Relaxed structures: Fm-3m Ni(100) on P4/mmm MnPt(001)

5 cells of Ni(100) on 2 of MnPt(001), with [031] along [010]; the film is strained by +3.0% and +3.0% in the plane and −3.3% along its normal. The learned potential PET-MAD placed the film on the substrate, for up to three pairs of terminations. DFT then relaxed up to 6 Å on each side of the interface, with the rest of the substrate held and the rest of the film rigid, and the same atoms of each slab alone.

The interface (Mn16Ni35Pt16), relaxed in r2SCAN+rVV10:
67
Lattice="3.9959 3.9959 0 -3.9959 3.9959 0 0 0 38.4" pbc="T T F"
Pt 0 1.998 6.816
Pt -1.998 3.996 6.816
Pt 1.998 3.996 6.816
Pt 0 5.994 6.816
Mn 0 0 8.64
Mn -1.998 1.998 8.64
Mn 1.998 1.998 8.64
Mn 0 3.996 8.64
Pt 0 1.998 10.465
Pt -1.998 3.996 10.465
Pt 1.998 3.996 10.465
Pt 0 5.994 10.465
Mn 0 0 12.289
Mn -1.998 1.998 12.289
Mn 1.998 1.998 12.289
Mn 0 3.996 12.289
Pt 0 1.998 14.114
Pt -1.998 3.996 14.114
Pt 1.998 3.996 14.114
Pt 0 5.994 14.114
Mn -2.007 2.01 15.928
Mn 0.014 4.005 15.929
Mn 3.982 3.987 15.928
Mn -1.989 5.982 15.929
Pt -1.999 3.996 17.683
Pt 1.998 3.996 17.691
Pt -0.001 1.998 17.772
Pt 0 5.994 17.837
Mn 1.955 2.322 19.615
Mn -3.653 4.039 19.645
Mn -0.344 3.955 19.643
Mn 2.04 5.669 19.617
Ni -0.004 1.999 21.388
Ni -2.442 2.877 21.61
Ni 3.138 3.578 21.623
Ni 0.845 4.416 21.627
Ni -1.567 5.113 21.609
Ni 1.555 2.76 23.228
Ni -0.773 3.571 23.232
Ni -3.236 4.421 23.231
Ni 2.429 5.233 23.228
Ni -0.007 5.995 23.235
Ni -0.007 1.998 24.927
Ni -2.4 2.801 24.89
Ni 3.182 3.594 24.889
Ni 0.801 4.399 24.888
Ni -1.609 5.191 24.89
Ni 1.592 2.797 26.566
Ni -0.806 3.597 26.566
Ni -3.203 4.396 26.566
Ni 2.391 5.195 26.566
Ni -0.007 5.994 26.566
Ni -0.007 1.998 28.242
Ni -2.404 2.797 28.242
Ni 3.19 3.597 28.242
Ni 0.792 4.396 28.242
Ni -1.605 5.195 28.242
Ni 1.592 2.797 29.919
Ni -0.806 3.597 29.919
Ni -3.203 4.396 29.919
Ni 2.391 5.195 29.919
Ni -0.007 5.994 29.919
Ni -0.007 1.998 31.596
Ni -2.404 2.797 31.596
Ni 3.19 3.597 31.596
Ni 0.792 4.396 31.596
Ni -1.605 5.195 31.596

The strained slab of Fm-3m Ni(100) alone (Ni35), relaxed in r2SCAN+rVV10:
35
Lattice="3.9959 3.9959 0 -3.9959 3.9959 0 0 0 24" pbc="T T F"
Ni -0.011 1.999 7.04
Ni -2.408 2.798 7.04
Ni 3.186 3.598 7.04
Ni 0.788 4.397 7.04
Ni -1.609 5.196 7.04
Ni 1.588 2.798 8.638
Ni -0.81 3.598 8.638
Ni -3.208 4.397 8.638
Ni 2.387 5.196 8.638
Ni -0.011 5.995 8.638
Ni -0.011 1.999 10.33
Ni -2.408 2.799 10.33
Ni 3.186 3.598 10.33
Ni 0.788 4.397 10.33
Ni -1.609 5.196 10.33
Ni 1.588 2.799 12
Ni -0.81 3.598 12
Ni -3.208 4.397 12
Ni 2.387 5.196 12
Ni -0.011 5.995 12
Ni -0.011 1.999 13.677
Ni -2.408 2.799 13.677
Ni 3.186 3.598 13.677
Ni 0.788 4.397 13.677
Ni -1.609 5.196 13.677
Ni 1.588 2.799 15.353
Ni -0.81 3.598 15.353
Ni -3.208 4.397 15.353
Ni 2.387 5.196 15.353
Ni -0.011 5.995 15.353
Ni -0.011 1.999 17.03
Ni -2.408 2.799 17.03
Ni 3.186 3.598 17.03
Ni 0.788 4.397 17.03
Ni -1.609 5.196 17.03
